Relaxed structures: RuI3

In RuI3, every Ru atom was replaced by Fe, Sb or Ir. Each began in the structure of RuI3, and the atoms and the lattice relaxed within its symmetry.

RuI3 (P-31m), spin-polarized, relaxed in r2SCAN+rVV10 (our DFT code):
{"group": "P-31m", "cell": {"a": 6.806, "c": 6.467}, "sites": [["I", "6k", 0, 0.3507, 0.2337], ["Ru", "2c", "1/3", "2/3", 0]]}

RuI3 (P-31m), spin-polarized, relaxed in rVV10 (our DFT code):
{"group": "P-31m", "cell": {"a": 6.893, "c": 6.397}, "sites": [["I", "6k", 0, 0.347, 0.2398], ["Ru", "2c", "1/3", "2/3", 0]]}

RuI3 (P-31m), spin-polarized, relaxed in LDA (VASP) (doubtful):
{"group": "P-31m", "cell": {"a": 6.689, "c": 6.178}, "sites": [["I", "6k", 0, 0.3492, 0.2397], ["Ru", "2c", "1/3", "2/3", 0]]}

RuI3 (P-31m), spin-polarized, relaxed in BEEF-vdW (VASP):
{"group": "P-31m", "cell": {"a": 7.013, "c": 7.022}, "sites": [["I", "6k", 0, 0.3621, 0.2185], ["Ru", "2c", "1/3", "2/3", 0]]}

FeI3 (P-31m), spin-polarized, relaxed in r2SCAN+rVV10 (our DFT code):
{"group": "P-31m", "cell": {"a": 6.937, "c": 6.734}, "sites": [["Fe", "2c", "1/3", "2/3", 0], ["I", "6k", 0, 0.3486, 0.2366]]}

FeI3 (P-31m), spin-polarized, relaxed in rVV10 (our DFT code) (doubtful):
{"group": "P-31m", "cell": {"a": 6.733, "c": 6.534}, "sites": [["Fe", "2c", "1/3", "2/3", 0], ["I", "6k", 0, 0.3549, 0.2298]]}

FeI3 (P-31m), spin-polarized, relaxed in BEEF-vdW (VASP):
{"group": "P-31m", "cell": {"a": 7.149, "c": 7.184}, "sites": [["Fe", "2c", "1/3", "2/3", 0], ["I", "6k", 0, 0.3579, 0.2248]]}

FeI3 (P-31m), spin-polarized, relaxed in LDA (SIESTA) (doubtful):
{"group": "P-31m", "cell": {"a": 6.521, "c": 6.09}, "sites": [["Fe", "2c", "1/3", "2/3", 0], ["I", "6k", 0, 0.3359, 0.2495]]}

SbI3 (P-31m), relaxed in r2SCAN+rVV10 (our DFT code):
{"group": "P-31m", "cell": {"a": 7.404, "c": 6.964}, "sites": [["I", "6k", 0, 0.3356, 0.2543], ["Sb", "2c", "1/3", "2/3", 0]]}

SbI3 (P-31m), relaxed in rVV10 (our DFT code):
{"group": "P-31m", "cell": {"a": 7.468, "c": 6.869}, "sites": [["I", "6k", 0, 0.3296, 0.2618], ["Sb", "2c", "1/3", "2/3", 0]]}

SbI3 (P-31m), relaxed in BEEF-vdW (VASP):
{"group": "P-31m", "cell": {"a": 7.672, "c": 7.482}, "sites": [["I", "6k", 0, 0.3462, 0.2397], ["Sb", "2c", "1/3", "2/3", 0]]}

IrI3 (P-31m), relaxed in r2SCAN+rVV10 (our DFT code):
{"group": "P-31m", "cell": {"a": 6.814, "c": 6.719}, "sites": [["I", "6k", 0, 0.3512, 0.2227], ["Ir", "2c", "1/3", "2/3", 0]]}

IrI3 (P-31m), relaxed in rVV10 (our DFT code):
{"group": "P-31m", "cell": {"a": 6.917, "c": 6.625}, "sites": [["I", "6k", 0, 0.3481, 0.2296], ["Ir", "2c", "1/3", "2/3", 0]]}

IrI3 (P-31m), relaxed in LDA (VASP):
{"group": "P-31m", "cell": {"a": 6.739, "c": 6.575}, "sites": [["I", "6k", 0, 0.3499, 0.224], ["Ir", "2c", "1/3", "2/3", 0]]}

IrI3 (P-31m), relaxed in BEEF-vdW (VASP):
{"group": "P-31m", "cell": {"a": 6.974, "c": 7.153}, "sites": [["I", "6k", 0, 0.3554, 0.2116], ["Ir", "2c", "1/3", "2/3", 0]]}

SbI3 (P-31m), held on the lattice of RuI3, relaxed in r2SCAN+rVV10 (our DFT code):
{"group": "P-31m", "cell": {"a": 6.806, "c": 6.467}, "sites": [["I", "6k", 0, 0.3164, 0.2765], ["Sb", "2c", "1/3", "2/3", 0]]}

SbI3 (P-31m), held on the lattice of RuI3, relaxed in rVV10 (our DFT code):
{"group": "P-31m", "cell": {"a": 6.893, "c": 6.396}, "sites": [["I", "6k", 0, 0.3129, 0.2799], ["Sb", "2c", "1/3", "2/3", 0]]}

SbI3 (P-31m), held on the lattice of RuI3, relaxed in BEEF-vdW (VASP):
{"group": "P-31m", "cell": {"a": 7.013, "c": 7.023}, "sites": [["I", "6k", 0, 0.3235, 0.2653], ["Sb", "2c", "1/3", "2/3", 0]]}
